Relaxed structures: SrLa2S2F4

In SrLa2S2F4, every S atom was replaced by O, Se or Te. Each began in the structure of SrLa2S2F4, and the atoms and the lattice relaxed within its symmetry.

SrLa2S2F4 (I4/mmm), relaxed in optPBE-vdW (VASP):
{"group": "I4/mmm", "cell": {"a": 4.083, "c": 19.954}, "sites": [["F", "8g", 0, 0.5, 0.0731], ["La", "4e", 0, 0, 0.3442], ["S", "4e", 0, 0, 0.1972], ["Sr", "2a", 0, 0, 0]]}

SrLa2S2F4 (I4/mmm), relaxed in BLYP (VASP):
{"group": "I4/mmm", "cell": {"a": 4.13, "c": 20.179}, "sites": [["F", "8g", 0, 0.5, 0.073], ["La", "4e", 0, 0, 0.3444], ["S", "4e", 0, 0, 0.1972], ["Sr", "2a", 0, 0, 0]]}

SrLa2S2F4 (I4/mmm), relaxed in r2SCAN+D3(BJ) (our DFT code):
{"group": "I4/mmm", "cell": {"a": 4.047, "c": 19.669}, "sites": [["F", "8g", 0, 0.5, 0.0725], ["La", "4e", 0, 0, 0.345], ["S", "4e", 0, 0, 0.1966], ["Sr", "2a", 0, 0, 0]]}

SrLa2S2F4 (I4/mmm), relaxed in HISS (our DFT code):
{"group": "I4/mmm", "cell": {"a": 4.048, "c": 19.74}, "sites": [["F", "8g", 0, 0.5, 0.0728], ["La", "4e", 0, 0, 0.3448], ["S", "4e", 0, 0, 0.1968], ["Sr", "2a", 0, 0, 0]]}

SrLa2O2F4 (I4/mmm), unstable to distortion according to a learned potential, relaxed in PBEsol (our DFT code):
{"group": "I4/mmm", "cell": {"a": 3.76, "c": 18.477}, "sites": [["F", "8g", 0, 0.5, 0.0821], ["La", "4e", 0, 0, 0.3275], ["O", "4e", 0, 0, 0.2052], ["Sr", "2a", 0, 0, 0]]}

SrLa2O2F4 (I4/mmm), unstable to distortion according to a learned potential, relaxed in BLYP (VASP):
{"group": "I4/mmm", "cell": {"a": 3.89, "c": 18.787}, "sites": [["F", "8g", 0, 0.5, 0.0822], ["La", "4e", 0, 0, 0.3273], ["O", "4e", 0, 0, 0.207], ["Sr", "2a", 0, 0, 0]]}

SrLa2O2F4 (I4/mmm), unstable to distortion according to a learned potential, relaxed in r2SCAN+D3(BJ) (our DFT code):
{"group": "I4/mmm", "cell": {"a": 3.775, "c": 18.574}, "sites": [["F", "8g", 0, 0.5, 0.0819], ["La", "4e", 0, 0, 0.3276], ["O", "4e", 0, 0, 0.2051], ["Sr", "2a", 0, 0, 0]]}

SrLa2Se2F4 (I4/mmm), relaxed in r2SCAN+D3(BJ) (our DFT code):
{"group": "I4/mmm", "cell": {"a": 4.117, "c": 20.099}, "sites": [["F", "8g", 0, 0.5, 0.0699], ["La", "4e", 0, 0, 0.3504], ["Se", "4e", 0, 0, 0.1965], ["Sr", "2a", 0, 0, 0]]}

SrLa2Te2F4 (I4/mmm), relaxed in optPBE-vdW (VASP):
{"group": "I4/mmm", "cell": {"a": 4.268, "c": 21.437}, "sites": [["F", "8g", 0, 0.5, 0.0658], ["La", "4e", 0, 0, 0.36], ["Sr", "2a", 0, 0, 0], ["Te", "4e", 0, 0, 0.1979]]}

SrLa2Te2F4 (I4/mmm), relaxed in BLYP (VASP):
{"group": "I4/mmm", "cell": {"a": 4.309, "c": 21.974}, "sites": [["F", "8g", 0, 0.5, 0.0651], ["La", "4e", 0, 0, 0.3615], ["Sr", "2a", 0, 0, 0], ["Te", "4e", 0, 0, 0.1959]]}

SrLa2Te2F4 (I4/mmm), relaxed in r2SCAN+D3(BJ) (our DFT code):
{"group": "I4/mmm", "cell": {"a": 4.228, "c": 21.108}, "sites": [["F", "8g", 0, 0.5, 0.0652], ["La", "4e", 0, 0, 0.3608], ["Sr", "2a", 0, 0, 0], ["Te", "4e", 0, 0, 0.1972]]}

SrLa2Te2F4 (I4/mmm), relaxed in HISS (our DFT code):
{"group": "I4/mmm", "cell": {"a": 4.232, "c": 21.193}, "sites": [["F", "8g", 0, 0.5, 0.0656], ["La", "4e", 0, 0, 0.3601], ["Sr", "2a", 0, 0, 0], ["Te", "4e", 0, 0, 0.1978]]}

SrLa2Se2F4 (I4/mmm), held on the lattice of SrLa2S2F4, relaxed in HSE06 (our DFT code):
{"group": "I4/mmm", "cell": {"a": 4.054, "c": 19.788}, "sites": [["F", "8g", 0, 0.5, 0.0701], ["La", "4e", 0, 0, 0.3501], ["Se", "4e", 0, 0, 0.1974], ["Sr", "2a", 0, 0, 0]]}

SrLa2Se2F4 (I4/mmm), held on the lattice of SrLa2S2F4, relaxed in r2SCAN+D3(BJ) (our DFT code):
{"group": "I4/mmm", "cell": {"a": 4.047, "c": 19.668}, "sites": [["F", "8g", 0, 0.5, 0.0698], ["La", "4e", 0, 0, 0.3505], ["Se", "4e", 0, 0, 0.1968], ["Sr", "2a", 0, 0, 0]]}
